Relaxed structures from a DFT study of Ti on Ga's site at the I2 stacking fault on (0001) in GaN (P63mc)

They can include metastable forms and reference structures, such as a clean host or a free molecule. Learned potentials proposed many of the starting structures, and made any amorphous part.

A guest at one site (Ga119N120Ti, charge +1), relaxed in r2SCAN:
240
Lattice="9.551 -5.5143 0 0 11.0286 0 -1.5918 -0.9191 25.9299" pbc="T T T"
Ga 4.776 -2.757 -0.002
Ga 7.96 -2.757 -0.001
Ga 0.001 0 -0.001
Ga 3.184 0 -0.001
Ga 6.368 0 -0.002
Ga 1.593 2.757 -0.001
Ga 4.776 2.757 -0.001
Ga 7.96 2.757 -0.002
Ga 0.001 5.514 -0.002
Ga 3.184 5.514 -0.002
Ga 6.368 5.514 -0.002
Ga 1.593 8.272 -0.001
N 4.776 -2.757 1.951
N 7.96 -2.757 1.951
N 0.001 0 1.952
N 3.184 0 1.952
N 6.368 0 1.951
N 1.593 2.757 1.952
N 4.776 2.757 1.952
N 7.96 2.757 1.951
N 0.001 5.514 1.951
N 3.184 5.514 1.951
N 6.368 5.514 1.951
N 1.593 8.272 1.951
Ga 6.368 -3.676 2.587
Ga 1.593 -0.919 2.587
Ga 4.776 -0.919 2.587
Ga 7.96 -0.919 2.587
Ga 0.001 1.838 2.587
Ga 3.185 1.838 2.587
Ga 6.368 1.838 2.587
Ga 1.593 4.595 2.587
Ga 4.776 4.595 2.587
Ga 7.96 4.595 2.587
Ga 0.001 7.352 2.587
Ga 3.185 7.352 2.587
N 6.368 -3.676 4.543
N 1.593 -0.919 4.544
N 4.776 -0.919 4.543
N 7.96 -0.919 4.543
N 0.001 1.838 4.544
N 3.185 1.838 4.544
N 6.368 1.838 4.543
N 1.593 4.596 4.543
N 4.776 4.596 4.543
N 7.96 4.595 4.543
N 0.001 7.352 4.543
N 3.185 7.352 4.543
Ga 4.776 -2.757 5.175
Ga 7.959 -2.757 5.174
Ga 0 0 5.174
Ga 3.185 0 5.174
Ga 6.368 0 5.175
Ga 1.593 2.758 5.174
Ga 4.777 2.758 5.174
Ga 7.96 2.757 5.175
Ga 0 5.514 5.175
Ga 3.185 5.514 5.175
Ga 6.368 5.515 5.175
Ga 1.593 8.271 5.174
N 4.776 -2.757 7.134
N 7.959 -2.756 7.133
N 0 0 7.135
N 3.185 0 7.135
N 6.368 0 7.134
N 1.593 2.758 7.135
N 4.777 2.758 7.133
N 7.96 2.757 7.134
N 0.001 5.514 7.134
N 3.185 5.514 7.134
N 6.368 5.515 7.134
N 1.593 8.27 7.133
Ga 6.368 -3.676 7.764
Ga 1.593 -0.922 7.757
Ga 4.778 -0.92 7.761
Ga 7.96 -0.918 7.764
Ga -0.002 1.84 7.757
Ga 3.187 1.84 7.757
Ga 6.369 1.838 7.764
Ga 1.593 4.598 7.761
Ga 4.776 4.596 7.764
Ga 7.958 4.594 7.761
Ga 0 7.352 7.764
Ga 3.185 7.352 7.764
N 6.367 -3.675 9.724
N 1.593 -0.921 9.724
N 4.776 -0.918 9.726
N 7.959 -0.918 9.724
N -0.001 1.839 9.724
N 3.186 1.839 9.724
N 6.369 1.839 9.724
N 1.593 4.595 9.726
N 4.777 4.596 9.724
N 7.96 4.596 9.726
N 0.001 7.352 9.724
N 3.184 7.352 9.724
Ga -0.002 -0.001 10.325
Ga 3.187 -0.001 10.325
Ga 1.593 2.761 10.325
Ga 4.775 -2.759 10.354
Ga 7.955 -2.754 10.353
Ga 6.37 0.002 10.354
Ga 4.782 2.76 10.353
Ga 7.961 2.755 10.354
Ga -0.002 5.515 10.354
Ga 3.187 5.515 10.354
Ga 6.367 5.517 10.354
Ga 1.593 8.266 10.353
N 4.775 -2.755 12.314
N 7.957 -2.755 12.314
N 0.018 0.01 12.324
N 3.167 0.01 12.324
N 6.366 0.001 12.314
N 1.593 2.738 12.324
N 4.779 2.759 12.314
N 7.961 2.759 12.314
N 0.001 5.513 12.314
N 3.184 5.513 12.314
N 6.37 5.515 12.314
N 1.593 8.269 12.314
Ga 7.935 -4.582 12.968
Ga 3.186 -1.866 12.968
Ga 6.363 -1.835 12.962
Ti 1.592 0.919 12.958
Ga 4.801 0.932 12.968
Ga 7.96 0.919 12.961
Ga -0.023 3.692 12.968
Ga 3.208 3.692 12.968
Ga 6.373 3.679 12.962
Ga 1.592 6.428 12.962
Ga 4.776 6.434 12.961
Ga -0.001 9.163 12.968
N 7.959 -4.596 14.911
N 3.185 -1.838 14.911
N 6.368 -1.838 14.911
N 1.593 0.92 14.889
N 4.777 0.919 14.911
N 7.96 0.92 14.91
N 0.001 3.678 14.912
N 3.184 3.678 14.911
N 6.368 3.677 14.911
N 1.592 6.434 14.911
N 4.776 6.434 14.91
N 0 9.19 14.911
Ga 6.363 -3.674 15.566
Ga 1.592 -0.945 15.573
Ga 4.78 -0.921 15.566
Ga 7.955 -0.915 15.566
Ga 6.373 1.841 15.566
Ga -0.023 1.852 15.573
Ga 3.208 1.852 15.573
Ga 1.592 4.6 15.566
Ga 4.781 4.599 15.566
Ga 7.956 4.594 15.566
Ga 0 7.347 15.566
Ga 3.185 7.347 15.566
N 6.368 -3.676 17.508
N 1.592 -0.917 17.506
N 4.776 -0.919 17.508
N 7.96 -0.919 17.508
N 0.002 1.838 17.506
N 3.183 1.838 17.506
N 6.368 1.838 17.508
N 1.592 4.596 17.508
N 4.776 4.595 17.508
N 7.96 4.596 17.508
N 0.001 7.353 17.508
N 3.184 7.353 17.508
Ga 7.957 -4.597 18.159
Ga 3.187 -1.839 18.159
Ga 6.369 -1.838 18.158
Ga 1.592 0.919 18.159
Ga 4.779 0.918 18.159
Ga 7.96 0.919 18.158
Ga 0.001 3.68 18.159
Ga 3.184 3.68 18.159
Ga 6.367 3.676 18.158
Ga 1.592 6.434 18.158
Ga 4.776 6.434 18.158
Ga -0.002 9.19 18.159
N 7.96 -4.595 20.101
N 3.184 -1.837 20.102
N 6.368 -1.838 20.102
N 1.593 0.919 20.101
N 4.776 0.92 20.101
N 7.96 0.919 20.102
N 0.001 3.676 20.101
N 3.184 3.676 20.102
N 6.368 3.677 20.102
N 1.593 6.433 20.102
N 4.776 6.434 20.102
N 0.001 9.191 20.101
Ga 6.368 -3.676 20.749
Ga 1.592 -0.919 20.75
Ga 4.776 -0.919 20.749
Ga 7.96 -0.919 20.749
Ga 0.001 1.838 20.75
Ga 3.184 1.838 20.75
Ga 6.368 1.839 20.749
Ga 1.592 4.595 20.749
Ga 4.776 4.596 20.749
Ga 7.96 4.596 20.749
Ga 0.001 7.352 20.749
Ga 3.184 7.352 20.749
N 6.368 -3.676 22.696
N 1.592 -0.919 22.696
N 4.776 -0.919 22.696
N 7.96 -0.919 22.696
N 0.001 1.838 22.696
N 3.184 1.838 22.696
N 6.368 1.838 22.696
N 1.592 4.595 22.696
N 4.776 4.595 22.696
N 7.96 4.596 22.696
N 0.001 7.353 22.696
N 3.184 7.353 22.696
Ga 7.96 -4.595 23.339
Ga 3.184 -1.838 23.339
Ga 6.368 -1.838 23.339
Ga 1.593 0.919 23.34
Ga 4.776 0.919 23.339
Ga 7.96 0.919 23.339
Ga 0.001 3.676 23.339
Ga 3.184 3.676 23.339
Ga 6.368 3.676 23.339
Ga 1.593 6.434 23.339
Ga 4.776 6.434 23.339
Ga 0.001 9.191 23.34
N 7.96 -4.595 25.289
N 3.184 -1.838 25.289
N 6.368 -1.838 25.289
N 1.593 0.919 25.289
N 4.776 0.919 25.289
N 7.96 0.919 25.289
N 0.001 3.676 25.289
N 3.184 3.676 25.289
N 6.368 3.676 25.289
N 1.593 6.433 25.289
N 4.776 6.433 25.289
N 0.001 9.191 25.289

A guest at one site (Ga119N120Ti, charge +1), relaxed in r2SCAN:
240
Lattice="9.551 -5.5143 0 0 11.0286 0 -1.5918 -0.9191 25.9299" pbc="T T T"
N 4.776 -2.758 1.952
N 7.96 -2.758 1.953
N 0 0 1.954
N 3.184 0 1.953
N 6.368 0 1.952
N 1.592 2.757 1.953
N 4.776 2.757 1.952
N 7.959 2.757 1.953
N 0 5.514 1.952
N 3.184 5.514 1.952
N 6.368 5.514 1.953
N 1.592 8.271 1.953
Ga 6.367 -3.676 2.584
Ga 1.593 -0.92 2.585
Ga 4.776 -0.919 2.584
Ga 7.959 -0.919 2.584
Ga 0 1.838 2.585
Ga 3.184 1.838 2.584
Ga 6.367 1.838 2.584
Ga 1.592 4.595 2.584
Ga 4.775 4.595 2.584
Ga 7.959 4.595 2.585
Ga 0 7.352 2.584
Ga 3.184 7.352 2.584
N 6.367 -3.676 4.544
N 1.592 -0.919 4.547
N 4.776 -0.919 4.543
N 7.959 -0.919 4.543
N 0 1.838 4.547
N 3.184 1.838 4.544
N 6.368 1.838 4.543
N 1.592 4.595 4.543
N 4.776 4.595 4.543
N 7.959 4.595 4.547
N 0 7.351 4.544
N 3.184 7.352 4.543
Ga 4.775 -2.757 5.173
Ga 7.957 -2.756 5.171
Ga 0 0 5.168
Ga 3.187 0.001 5.171
Ga 6.368 0 5.173
Ga 1.594 2.759 5.171
Ga 4.777 2.757 5.173
Ga 7.959 2.754 5.171
Ga 0 5.513 5.173
Ga 3.184 5.514 5.173
Ga 6.365 5.515 5.171
Ga 1.592 8.268 5.171
N 4.776 -2.757 7.133
N 7.958 -2.756 7.136
N 0 0 7.143
N 3.186 0.001 7.136
N 6.367 0 7.133
N 1.594 2.758 7.136
N 4.776 2.757 7.133
N 7.959 2.755 7.136
N 0 5.514 7.133
N 3.184 5.514 7.133
N 6.366 5.515 7.136
N 1.592 8.269 7.136
Ga 1.602 -0.925 7.738
Ga 0 1.849 7.738
Ga 7.949 4.589 7.738
Ga 6.365 -3.675 7.766
Ga 4.779 -0.921 7.765
Ga 7.959 -0.916 7.765
Ga 3.187 1.84 7.766
Ga 6.364 1.836 7.765
Ga 1.592 4.599 7.765
Ga 4.772 4.593 7.765
Ga 0 7.349 7.766
Ga 3.187 7.35 7.765
N 6.366 -3.676 9.724
N 1.584 -0.914 9.73
N 4.775 -0.92 9.723
N 7.96 -0.919 9.723
N 0 1.829 9.73
N 3.185 1.839 9.724
N 6.367 1.838 9.723
N 1.591 4.595 9.723
N 4.776 4.594 9.723
N 7.967 4.6 9.73
N 0 7.351 9.724
N 3.184 7.353 9.723
Ti 0 0 10.336
Ga 4.772 -2.755 10.368
Ga 7.935 -2.739 10.373
Ga 3.211 0.012 10.373
Ga 6.367 0 10.367
Ga 7.956 2.727 10.373
Ga 1.616 2.775 10.373
Ga 4.779 2.759 10.368
Ga 0 5.51 10.368
Ga 3.184 5.514 10.367
Ga 6.34 5.526 10.373
Ga 1.596 8.242 10.373
N 4.776 -2.758 12.317
N 7.96 -2.755 12.317
N 0 0 12.272
N 3.185 -0.002 12.317
N 6.367 0 12.316
N 1.591 2.759 12.317
N 4.775 2.757 12.317
N 7.957 2.756 12.317
N 0 5.515 12.317
N 3.184 5.514 12.316
N 6.366 5.513 12.317
N 1.594 8.271 12.317
Ga 7.938 -4.584 12.97
Ga 3.188 -1.841 12.97
Ga 6.363 -1.835 12.97
Ga 1.612 0.931 12.97
Ga 4.78 0.921 12.97
Ga 7.958 0.914 12.97
Ga 0 3.681 12.97
Ga 3.188 3.68 12.97
Ga 6.363 3.674 12.97
Ga 1.593 6.428 12.97
Ga 4.77 6.435 12.97
Ga 0 9.167 12.97
N 7.962 -4.597 14.906
N 3.184 -1.839 14.913
N 6.368 -1.838 14.914
N 1.588 0.917 14.906
N 4.775 0.918 14.914
N 7.959 0.92 14.914
N 0 3.677 14.913
N 3.183 3.676 14.914
N 6.367 3.676 14.913
N 1.592 6.434 14.914
N 4.776 6.433 14.914
N 0 9.194 14.906
Ga 6.366 -3.676 15.565
Ga 1.594 -0.92 15.564
Ga 4.776 -0.919 15.566
Ga 7.959 -0.919 15.566
Ga 0 1.84 15.564
Ga 3.185 1.839 15.565
Ga 6.366 1.838 15.566
Ga 1.592 4.596 15.566
Ga 4.775 4.595 15.566
Ga 7.957 4.594 15.564
Ga 0 7.351 15.565
Ga 3.184 7.352 15.566
N 6.368 -3.677 17.508
N 1.591 -0.919 17.507
N 4.775 -0.919 17.51
N 7.959 -0.919 17.51
N 0 1.837 17.507
N 3.182 1.837 17.508
N 6.367 1.838 17.51
N 1.591 4.595 17.51
N 4.775 4.595 17.51
N 7.959 4.595 17.507
N 0 7.354 17.508
N 3.184 7.352 17.51
Ga 7.959 -4.596 18.157
Ga 3.183 -1.838 18.156
Ga 6.367 -1.838 18.156
Ga 1.591 0.919 18.157
Ga 4.775 0.919 18.156
Ga 7.959 0.919 18.156
Ga 0 3.676 18.156
Ga 3.183 3.676 18.156
Ga 6.367 3.676 18.156
Ga 1.592 6.434 18.156
Ga 4.776 6.433 18.156
Ga 0 9.191 18.156
N 7.959 -4.596 20.103
N 3.183 -1.838 20.103
N 6.367 -1.839 20.103
N 1.591 0.919 20.103
N 4.775 0.919 20.103
N 7.959 0.919 20.103
N 0 3.676 20.103
N 3.184 3.676 20.103
N 6.368 3.676 20.103
N 1.591 6.433 20.103
N 4.776 6.433 20.103
N 0 9.191 20.103
Ga 6.367 -3.676 20.747
Ga 1.592 -0.919 20.747
Ga 4.775 -0.919 20.747
Ga 7.959 -0.919 20.747
Ga 0 1.838 20.747
Ga 3.183 1.838 20.747
Ga 6.367 1.838 20.747
Ga 1.592 4.595 20.747
Ga 4.775 4.595 20.747
Ga 7.959 4.595 20.747
Ga 0 7.352 20.747
Ga 3.184 7.352 20.747
N 6.368 -3.677 22.697
N 1.592 -0.919 22.697
N 4.776 -0.919 22.697
N 7.959 -0.919 22.697
N 0 1.838 22.697
N 3.183 1.838 22.697
N 6.367 1.838 22.697
N 1.592 4.595 22.697
N 4.776 4.595 22.697
N 7.959 4.595 22.697
N 0 7.352 22.697
N 3.184 7.352 22.697
Ga 7.959 -4.596 23.337
Ga 3.184 -1.838 23.337
Ga 6.367 -1.838 23.337
Ga 1.592 0.919 23.337
Ga 4.776 0.919 23.337
Ga 7.959 0.919 23.337
Ga 0 3.676 23.337
Ga 3.184 3.676 23.337
Ga 6.367 3.676 23.337
Ga 1.592 6.433 23.337
Ga 4.776 6.433 23.337
Ga 0 9.19 23.337
N 7.959 -4.596 25.291
N 3.184 -1.838 25.29
N 6.368 -1.838 25.29
N 1.592 0.919 25.29
N 4.776 0.919 25.29
N 7.959 0.919 25.29
N 0 3.676 25.29
N 3.184 3.676 25.29
N 6.368 3.676 25.29
N 1.592 6.433 25.29
N 4.776 6.433 25.29
N 0 9.19 25.291
Ga 3.184 -3.676 25.925
Ga 6.368 -3.676 25.926
Ga -1.592 -0.919 25.927
Ga 1.592 -0.919 25.926
Ga 4.776 -0.919 25.925
Ga 0 1.838 25.926
Ga 3.184 1.838 25.925
Ga 6.368 1.838 25.926
Ga -1.592 4.595 25.925
Ga 1.592 4.595 25.925
Ga 4.776 4.595 25.926
Ga 0 7.352 25.926

A guest at one site (Ga119N120Ti, charge +1), relaxed in r2SCAN:
240
Lattice="9.551 -5.5143 0 0 11.0286 0 -1.5918 -0.9191 25.9299" pbc="T T T"
Ga 4.776 -2.757 0.002
Ga 7.96 -2.757 0.002
Ga 0.001 0 0.002
Ga 3.184 0 0.002
Ga 6.368 0 0.002
Ga 1.592 2.757 0.002
Ga 4.776 2.757 0.002
Ga 7.96 2.757 0.002
Ga 0 5.514 0.002
Ga 3.184 5.514 0.002
Ga 6.368 5.514 0.002
Ga 1.592 8.271 0.002
N 4.776 -2.757 1.951
N 7.96 -2.757 1.951
N 0.001 0 1.951
N 3.184 0 1.951
N 6.368 0 1.951
N 1.592 2.757 1.951
N 4.776 2.757 1.951
N 7.96 2.757 1.951
N 0.001 5.514 1.951
N 3.184 5.514 1.951
N 6.368 5.514 1.951
N 1.592 8.271 1.951
Ga 6.368 -3.676 2.591
Ga 1.592 -0.919 2.591
Ga 4.776 -0.919 2.591
Ga 7.96 -0.919 2.591
Ga 0.001 1.838 2.591
Ga 3.184 1.838 2.591
Ga 6.368 1.838 2.591
Ga 1.592 4.595 2.591
Ga 4.776 4.595 2.591
Ga 7.96 4.595 2.591
Ga 0.001 7.352 2.591
Ga 3.184 7.352 2.591
N 6.368 -3.676 4.543
N 1.592 -0.919 4.543
N 4.776 -0.919 4.543
N 7.96 -0.919 4.543
N 0.001 1.838 4.543
N 3.184 1.838 4.544
N 6.368 1.838 4.543
N 1.592 4.595 4.543
N 4.776 4.595 4.543
N 7.96 4.595 4.543
N 0.001 7.352 4.543
N 3.184 7.352 4.543
Ga 4.776 -2.757 5.179
Ga 7.96 -2.757 5.179
Ga 0.001 0 5.179
Ga 3.184 0 5.179
Ga 6.368 0 5.179
Ga 1.592 2.757 5.179
Ga 4.776 2.757 5.179
Ga 7.96 2.757 5.179
Ga 0.001 5.514 5.179
Ga 3.184 5.514 5.179
Ga 6.368 5.514 5.179
Ga 1.592 8.271 5.179
N 4.776 -2.757 7.134
N 7.96 -2.757 7.134
N 0.001 0 7.135
N 3.184 0 7.135
N 6.368 0 7.135
N 1.592 2.757 7.135
N 4.776 2.757 7.135
N 7.96 2.757 7.134
N 0 5.514 7.134
N 3.184 5.515 7.135
N 6.368 5.514 7.134
N 1.593 8.271 7.134
Ga 6.368 -3.676 7.767
Ga 1.592 -0.919 7.766
Ga 4.777 -0.919 7.766
Ga 7.96 -0.919 7.767
Ga 0 1.838 7.766
Ga 3.184 1.838 7.765
Ga 6.369 1.838 7.766
Ga 1.592 4.596 7.766
Ga 4.776 4.596 7.766
Ga 7.96 4.595 7.767
Ga 0.001 7.352 7.767
Ga 3.184 7.353 7.767
N 6.368 -3.676 9.725
N 1.592 -0.919 9.726
N 4.777 -0.919 9.726
N 7.96 -0.919 9.726
N 0 1.838 9.726
N 3.184 1.838 9.726
N 6.369 1.838 9.726
N 1.592 4.596 9.726
N 4.776 4.596 9.726
N 7.96 4.595 9.726
N 0.001 7.352 9.725
N 3.184 7.352 9.726
Ga 3.184 -0.002 10.347
Ga 1.591 2.758 10.347
Ga 4.778 2.758 10.347
Ga 4.777 -2.758 10.354
Ga 7.959 -2.757 10.354
Ga 0 -0.001 10.351
Ga 6.369 -0.001 10.351
Ga 7.961 2.757 10.354
Ga 0 5.515 10.354
Ga 3.184 5.516 10.351
Ga 6.369 5.515 10.354
Ga 1.592 8.271 10.354
N 4.776 -2.758 12.316
N 7.959 -2.756 12.316
N 0.001 0 12.319
N 3.184 -0.002 12.317
N 6.367 0 12.319
N 1.591 2.758 12.317
N 4.778 2.758 12.317
N 7.961 2.758 12.316
N 0 5.515 12.316
N 3.184 5.513 12.319
N 6.369 5.515 12.316
N 1.593 8.27 12.316
Ga 7.958 -4.593 12.949
Ga 3.184 -1.844 12.949
Ga 6.367 -1.841 12.949
Ga 1.59 0.918 12.923
Ga 4.779 0.918 12.923
Ga 7.961 0.921 12.949
Ga -0.005 3.679 12.949
Ga 3.184 3.679 12.923
Ga 6.373 3.679 12.949
Ga 1.59 6.434 12.949
Ga 4.779 6.434 12.949
Ga 0.002 9.188 12.949
N 7.961 -4.595 14.909
N 3.184 -1.841 14.91
N 6.367 -1.837 14.909
N 1.609 0.929 14.921
N 4.759 0.929 14.921
N 7.958 0.92 14.909
N -0.002 3.678 14.91
N 3.184 3.657 14.921
N 6.37 3.678 14.91
N 1.593 6.432 14.909
N 4.776 6.432 14.909
N 0.002 9.192 14.909
Ga 6.368 -3.676 15.557
Ga 1.591 -0.947 15.563
Ga 4.778 -0.947 15.563
Ga 7.955 -0.916 15.558
Ti 3.184 1.838 15.56
Ga -0.025 1.851 15.563
Ga 6.393 1.851 15.563
Ga 1.569 4.611 15.563
Ga 4.8 4.611 15.563
Ga 7.965 4.598 15.558
Ga 3.184 7.347 15.558
Ga 0.001 7.352 15.557
N 6.368 -3.676 17.504
N 1.592 -0.921 17.506
N 4.776 -0.921 17.506
N 7.96 -0.919 17.505
N -0.001 1.839 17.506
N 3.184 1.838 17.482
N 6.369 1.839 17.506
N 1.591 4.596 17.506
N 4.777 4.596 17.506
N 7.96 4.595 17.505
N 0 7.352 17.504
N 3.184 7.352 17.505
Ga 7.954 -4.598 18.157
Ga 3.184 -1.842 18.159
Ga 6.372 -1.842 18.157
Ga 1.567 0.905 18.166
Ga 4.801 0.905 18.166
Ga 7.965 0.917 18.157
Ga -0.003 3.678 18.159
Ga 3.184 3.705 18.165
Ga 6.371 3.678 18.159
Ga 1.592 6.439 18.157
Ga 4.777 6.439 18.157
Ga -0.004 9.187 18.157
N 7.96 -4.595 20.1
N 3.184 -1.838 20.101
N 6.368 -1.838 20.1
N 1.594 0.92 20.098
N 4.775 0.92 20.098
N 7.959 0.919 20.1
N 0 3.676 20.101
N 3.184 3.674 20.098
N 6.368 3.676 20.101
N 1.592 6.433 20.1
N 4.776 6.433 20.1
N 0.001 9.191 20.1
Ga 6.368 -3.676 20.751
Ga 1.592 -0.922 20.752
Ga 4.776 -0.922 20.752
Ga 7.959 -0.919 20.751
Ga -0.002 1.84 20.752
Ga 3.184 1.838 20.751
Ga 6.371 1.84 20.752
Ga 1.59 4.597 20.752
Ga 4.779 4.597 20.752
Ga 7.961 4.596 20.751
Ga 0 7.352 20.751
Ga 3.184 7.351 20.751
N 6.368 -3.676 22.695
N 1.592 -0.918 22.694
N 4.776 -0.918 22.694
N 7.96 -0.919 22.695
N 0.001 1.838 22.694
N 3.184 1.838 22.693
N 6.367 1.838 22.694
N 1.593 4.595 22.694
N 4.775 4.595 22.694
N 7.96 4.595 22.695
N 0 7.352 22.695
N 3.184 7.353 22.695
Ga 7.96 -4.595 23.342
Ga 3.184 -1.838 23.342
Ga 6.368 -1.838 23.342
Ga 1.592 0.919 23.342
Ga 4.776 0.919 23.342
Ga 7.96 0.919 23.342
Ga 0 3.676 23.342
Ga 3.184 3.676 23.342
Ga 6.368 3.676 23.342
Ga 1.592 6.434 23.342
Ga 4.776 6.434 23.342
Ga 0 9.19 23.342
N 7.96 -4.595 25.288
N 3.184 -1.838 25.288
N 6.368 -1.838 25.288
N 1.593 0.919 25.288
N 4.776 0.919 25.288
N 7.96 0.919 25.288
N 0.001 3.676 25.288
N 3.184 3.676 25.288
N 6.368 3.676 25.288
N 1.592 6.433 25.288
N 4.776 6.433 25.288
N 0.001 9.191 25.288
